Relaxed structures from a DFT study of Nb on Si's site in SiO2 (P3221)

They can include metastable forms and reference structures, such as a clean host or a free molecule. Learned potentials proposed many of the starting structures, and made any amorphous part.

A periodic cell (NbO96Si47, charge +1), relaxed in r2SCAN:
144
Lattice="-12.2978 4.2601 0 -2.4596 -12.7802 0 7.3787 4.2601 10.8319" pbc="T T T"
Si -3.605 -6.26 0.029
Si -8.494 -6.226 0.003
Si -1.198 -1.986 0.031
O -4.672 -10.285 0.49
O -11.809 -5.959 0.555
O -7.013 -6.01 0.604
O -9.542 -1.755 0.639
O -4.633 -1.757 0.64
O -7.087 2.476 0.626
O -2.14 -6.018 0.657
O -12.038 2.539 0.667
O -1.876 -11.097 1.096
O -4.624 1.763 1.134
O -4.585 -6.772 1.21
O -9.431 -6.748 1.218
O -11.985 -2.526 1.171
O -7.086 -2.498 1.152
O -2.191 -2.486 1.207
O -9.56 1.778 1.152
Nb -3.55 -10.891 1.807
Si -10.909 -6.495 1.803
Si -6.066 -6.533 1.807
Si -1.134 -6.511 1.818
Si -8.538 -2.25 1.807
Si -3.677 -2.319 1.811
Si -11.009 2.029 1.807
Si -6.091 1.987 1.796
O -11.507 -7.865 2.408
O -6.599 -7.935 2.404
O -4.197 -3.726 2.396
O -6.575 0.597 2.444
O -1.672 -7.893 2.481
O -9.051 -3.631 2.462
O 0.781 -3.611 2.462
O -1.751 0.338 2.518
O 1.362 -1.085 2.947
O -6.046 -5.451 3.01
O -10.919 -5.385 2.974
O -1.06 -5.403 2.988
O -8.465 -1.133 2.974
O -6.016 3.106 2.956
O -3.512 -9.615 3.122
O -3.692 -1.272 3.059
Si -7.533 -8.527 3.585
Si -5.117 -4.277 3.611
Si -9.98 -4.245 3.63
Si -0.132 -4.25 3.629
Si -7.521 0.003 3.617
Si -9.978 4.305 3.583
Si -2.547 -8.418 3.724
Si -2.767 -0.155 3.732
O -8.456 -7.377 4.228
O -6.031 -3.101 4.228
O -3.602 1.118 4.237
O -8.446 1.174 4.233
O 1.366 1.213 4.19
O -3.54 -7.309 4.296
O -10.918 -3.107 4.281
O -1.085 -3.114 4.269
O -4.123 3.63 4.738
O -9.056 -4.882 4.792
O 0.812 -4.856 4.789
O -4.173 -4.83 4.802
O -6.589 -0.607 4.792
O -9.066 3.679 4.759
O -1.625 -9.078 4.859
O -1.797 -0.668 4.895
Si -8.521 -6.272 5.407
Si 1.319 -6.242 5.442
Si -6.061 -2 5.414
Si -8.532 2.29 5.398
Si -3.633 2.252 5.411
Si 1.326 2.267 5.429
Si -3.627 -6.19 5.464
Si -1.152 -2.037 5.466
O -7.06 -6.033 6.045
O -4.584 -1.784 6.046
O 0.314 -1.721 6.047
O -7.078 2.536 6.05
O -2.155 2.452 6.017
O -2.15 -5.963 6.056
O -9.522 -1.756 6.096
O 2.791 2.449 6.061
O -4.606 -6.729 6.628
O 0.3 -6.728 6.601
O -2.112 -2.567 6.644
O -7.052 -2.504 6.59
O 2.766 -2.484 6.561
O 0.302 1.733 6.556
O -4.627 1.783 6.589
O -7.046 5.977 6.575
Si -6.087 -6.519 7.236
Si -1.168 -6.497 7.223
Si -8.507 -2.27 7.243
Si -3.593 -2.297 7.223
Si 1.311 -2.248 7.209
Si 3.796 1.946 7.223
Si -6.091 2.03 7.223
Si -1.159 1.972 7.203
O -1.701 -7.884 7.845
O -4.098 -3.714 7.801
O 0.751 -3.635 7.817
O -9.031 -3.655 7.89
O -6.607 0.638 7.858
O -1.684 0.595 7.855
O 3.267 0.571 7.87
O -4.151 4.883 7.884
O -1.096 3.109 8.349
O -6.044 -5.392 8.398
O -1.139 -5.38 8.39
O 3.874 -5.428 8.428
O -3.541 -1.182 8.4
O 1.377 -1.162 8.401
O -6.036 3.138 8.397
O 3.862 3.068 8.386
Si 2.293 -8.535 9.016
Si -5.038 -4.281 8.979
Si -0.204 -4.213 8.982
Si -7.512 0.012 9.035
Si -2.615 -0.011 9.032
Si 2.315 -0.017 9.038
Si -5.095 4.275 9.048
Si -0.171 4.257 9.003
O 1.296 -7.392 9.587
O -1.109 -3.061 9.644
O -5.9 -3.038 9.551
O 3.838 -3.135 9.708
O -3.558 1.143 9.654
O 1.378 1.142 9.653
O -6.031 5.431 9.687
O -1.119 5.388 9.656
O 0.723 -4.848 10.149
O -4.138 -4.878 10.177
O -6.547 -0.583 10.209
O -1.676 -0.587 10.217
O 3.239 -0.625 10.217
O -4.171 3.642 10.212
O 0.772 3.642 10.164
O 5.646 3.685 10.255
Si 1.186 -6.262 10.722
Si -5.86 -1.942 10.714
Si -3.62 2.256 10.829
Si 1.289 2.261 10.815
Si -1.171 6.509 10.817

A periodic cell (NbO96Si47, net moment 1 μB), relaxed in r2SCAN:
144
Lattice="-12.2978 4.2601 0 -2.4596 -12.7802 0 7.3787 4.2601 10.8319" pbc="T T T"
Si -6.054 -10.505 0.018
Si -3.626 -6.243 0.02
Si -11.02 -2.004 0.01
Si -8.502 2.268 0.003
Si -1.166 -1.924 0.074
O -4.609 -2.029 0.369
O -4.566 -10.25 0.588
O -11.898 -5.998 0.593
O -7.051 -6.031 0.605
O -9.555 -1.755 0.642
O -7.035 2.496 0.642
O -2.169 -5.978 0.661
O -11.993 2.56 0.692
O -2.055 -10.925 1.119
O -7.084 -2.51 1.138
O -9.487 -6.79 1.154
O -4.61 -6.768 1.192
O -12.014 -2.493 1.188
O -2.17 -2.429 1.242
O -9.521 1.779 1.159
O -4.552 1.783 1.232
Si -3.535 -10.775 1.721
Si -3.725 -2.345 1.677
Si -10.946 -6.523 1.792
Si -6.086 -6.537 1.798
Si -1.175 -6.498 1.826
Si -8.536 -2.252 1.795
Si -10.973 2.018 1.821
Si -6.043 2.009 1.825
O -1.52 0.543 2.244
O -11.497 -7.894 2.442
O -6.618 -7.919 2.436
O -4.153 -3.72 2.406
O -11.508 0.626 2.44
O -6.56 0.611 2.432
O -1.716 -7.881 2.452
O -9.041 -3.634 2.453
O -3.958 -1.102 2.679
O -3.53 -9.718 2.952
O -10.896 -5.404 2.957
O -6.055 -5.427 2.973
O -1.094 -5.38 2.991
O 1.414 -1.151 3.005
O -8.446 -1.128 2.953
O -6.012 3.117 3.003
Si -7.551 -8.493 3.625
Si -2.633 -8.543 3.607
Si -5.09 -4.297 3.595
Si -9.987 -4.244 3.611
Si -0.149 -4.232 3.614
Si -7.49 -0.002 3.6
Nb -2.732 0.006 3.621
Si -9.955 4.269 3.625
O -8.494 -7.333 4.232
O -10.929 -3.09 4.229
O -6.006 -3.137 4.236
O -1.076 -3.066 4.244
O -8.4 1.166 4.238
O -3.595 -7.43 4.268
O 1.401 1.15 4.26
O -3.93 1.111 4.601
O -1.679 -9.139 4.768
O -4.16 -4.918 4.761
O 0.787 -4.851 4.781
O -9.08 -4.848 4.805
O -6.574 -0.636 4.769
O -9.029 3.652 4.8
O -4.155 3.733 4.822
O -1.481 -0.534 4.964
Si -3.649 -6.298 5.421
Si -8.556 -6.242 5.425
Si 1.31 -6.244 5.408
Si -6.049 -2.02 5.402
Si -8.465 2.271 5.413
Si 1.304 2.266 5.424
Si -1.059 -2.007 5.474
Si -3.703 2.379 5.572
O -4.562 -1.804 6.009
O -2.151 2.502 6.002
O -7.003 2.563 6.036
O -7.098 -6.003 6.072
O -2.186 -6.043 6.052
O 0.433 -1.904 6.054
O -9.525 -1.762 6.055
O 2.753 2.52 6.081
O -4.653 -6.787 6.593
O 0.298 -6.755 6.56
O 2.891 -2.558 6.603
O -7.049 -2.498 6.581
O -2.092 -2.514 6.613
O 0.293 1.764 6.579
O -7.093 6.01 6.585
O -4.567 2.077 6.896
Si -6.107 -6.517 7.241
Si -1.162 -6.528 7.204
Si 1.418 -2.379 7.231
Si -3.574 -2.281 7.205
Si -8.512 -2.246 7.22
Si -1.175 2.006 7.199
Si 3.754 2.007 7.242
Si -6.117 2.137 7.32
O -1.675 -7.915 7.843
O -4.096 -3.671 7.832
O 3.255 -7.874 7.888
O 0.881 -3.756 7.875
O -1.714 0.64 7.861
O 3.211 0.634 7.89
O -6.608 0.703 7.857
O -4.22 4.905 7.898
O -1.135 3.145 8.346
O -5.996 -5.394 8.399
O -1.087 -5.413 8.374
O 3.87 -5.376 8.373
O 1.431 -1.256 8.383
O -3.555 -1.15 8.362
O 3.85 3.134 8.394
O -6.21 3.239 8.497
Si 2.308 -8.493 9.043
Si -5.032 -4.258 9.013
Si -0.133 -4.285 9.02
Si -7.508 0.038 9.02
Si -2.63 -0.002 9.025
Si 2.269 -0.042 9.017
Si -0.163 4.253 8.998
Si -5.146 4.308 9.085
O -5.941 -3.078 9.628
O -1.059 -3.102 9.609
O 1.185 1.023 9.571
O 1.349 -7.357 9.677
O 3.836 -3.112 9.698
O -3.573 1.117 9.699
O -1.062 5.406 9.674
O -6.023 5.475 9.751
O -6.508 -0.563 10.137
O 0.771 3.579 10.13
O -4.098 -4.869 10.183
O 0.746 -4.874 10.239
O -1.682 -0.628 10.176
O 3.196 -0.607 10.218
O -4.183 3.628 10.191
O 5.691 3.703 10.233
Si 1.235 2.156 10.722
Si -1.135 -2.01 10.8
Si -5.979 -1.943 10.776

A periodic cell (NbO96Si47, charge -1, net moment 2 μB), relaxed in r2SCAN:
144
Lattice="-12.2978 4.2601 0 -2.4596 -12.7802 0 7.3787 4.2601 10.8319" pbc="T T T"
Si -8.675 -6.196 0.036
Si -6.125 -2.034 0.01
Si -1.15 -1.988 -0.001
Si -5.975 -10.531 0.077
O -7.113 -6.097 0.501
O -4.464 -10.502 0.64
O -11.922 -5.91 0.599
O -4.659 -1.787 0.643
O -7.02 2.433 0.609
O -11.984 2.49 0.644
O -2.186 -6.005 0.653
O -9.575 -1.744 0.662
O -4.649 -6.754 1.146
O -2.168 -2.495 1.147
O -1.999 -11.067 1.207
O -12.029 -2.509 1.152
O -7.132 -2.516 1.186
O -9.5 1.749 1.164
O -4.535 1.691 1.22
O -9.485 -6.466 1.424
Si -6.141 -6.52 1.719
Si -3.481 -10.914 1.827
Si -1.181 -6.507 1.813
Si -3.627 -2.262 1.791
Si -8.586 -2.246 1.838
Si -10.958 2.007 1.802
Si -6.016 1.964 1.79
Si -11.021 -6.376 1.862
O -11.558 -7.801 2.381
O -4.132 -3.647 2.437
O -6.546 0.584 2.439
O -6.63 -7.86 2.466
O -1.714 -7.881 2.468
O -9.173 -3.577 2.529
O 0.796 -3.617 2.469
O -1.531 0.49 2.498
O -6.101 -5.336 2.834
O -3.547 -1.136 2.948
O -5.998 3.104 2.943
O -3.487 -9.773 2.963
O -1.087 -5.37 2.954
O -8.47 -1.111 2.982
O 1.428 -1.122 2.956
O -11.115 -5.298 3.066
Si -5.119 -4.278 3.549
Si -2.641 -8.565 3.602
Si -7.547 -8.521 3.61
Si -0.155 -4.236 3.621
Si -7.493 0.007 3.609
Si -2.587 -0.023 3.612
Si -9.949 4.308 3.574
Si -10.095 -4.214 3.697
O -3.708 -7.504 4.183
O -6.006 -3.122 4.242
O -8.395 1.188 4.231
O -3.509 1.169 4.189
O -8.501 -7.414 4.293
O -1.1 -3.093 4.261
O 1.396 1.135 4.288
O -11.01 -3.104 4.41
O -8.891 3.732 4.65
O -4.211 -4.976 4.686
O -1.7 -9.139 4.783
O -9.114 -4.901 4.785
O 0.769 -4.85 4.786
O -6.566 -0.621 4.777
O -1.74 -0.622 4.842
O -4.139 3.637 4.766
Si -3.684 -6.357 5.324
Si -8.409 2.361 5.342
Si -8.568 -6.272 5.432
Si -6.048 -2.011 5.416
Si -1.129 -1.985 5.444
Si -3.585 2.257 5.385
Si 1.305 2.272 5.436
Si 1.236 -6.198 5.534
O -2.172 -6.22 5.837
O 0.357 -1.682 5.984
O -6.941 2.539 5.987
O -2.122 2.496 6.02
O -7.103 -6.013 6.06
O -4.581 -1.792 6.052
O -9.564 -1.737 6.106
O 2.759 2.54 6.079
O 2.889 -2.275 6.528
O -4.641 -6.779 6.557
O -7.079 -2.499 6.563
O -2.097 -2.49 6.64
O -4.552 1.731 6.575
O 0.312 1.754 6.603
O -7.093 6.018 6.617
O 0.229 -6.623 6.72
Si 1.388 -2.238 7.118
Si -6.084 -6.506 7.216
Si -1.333 -6.545 7.198
Si -8.53 -2.254 7.229
Si -3.579 -2.26 7.247
Si -6.017 1.999 7.2
Si -1.164 1.975 7.216
Si 3.745 2.024 7.251
O 1.006 -3.711 7.552
O -1.74 -8.02 7.775
O -4.126 -3.648 7.843
O -6.583 0.631 7.844
O -1.704 0.591 7.834
O -9.046 -3.642 7.87
O 3.195 0.648 7.877
O -4.138 4.892 7.869
O -1.662 -5.458 8.302
O -5.995 -5.386 8.375
O 3.871 -5.408 8.397
O 1.365 -1.173 8.353
O -3.576 -1.118 8.393
O -5.977 3.113 8.373
O -1.146 3.061 8.41
O 3.829 3.137 8.416
Si 2.307 -8.49 9.045
Si -5.025 -4.266 9.025
Nb -0.199 -4.249 9.024
Si -7.507 0.01 9.024
Si -2.638 0.031 9.035
Si 2.265 -0.021 9.02
Si -0.179 4.215 9
Si -5.075 4.277 9.029
O -3.585 1.209 9.62
O 1.377 -7.342 9.678
O -5.94 -3.097 9.665
O 3.855 -3.105 9.656
O 1.311 1.092 9.693
O -6.021 5.424 9.653
O -1.108 5.352 9.663
O -1.649 -3.062 9.812
O -4.139 -4.914 10.203
O -6.589 -0.611 10.203
O 3.226 -0.617 10.176
O 0.758 3.604 10.172
O -4.167 3.68 10.225
O 5.713 3.663 10.202
O -1.721 -0.482 10.258
O 1.016 -4.797 10.485
Si -6.003 -1.98 10.826
Si 3.742 -1.998 10.825
Si -3.645 2.278 10.83
Si -1.117 6.488 10.811
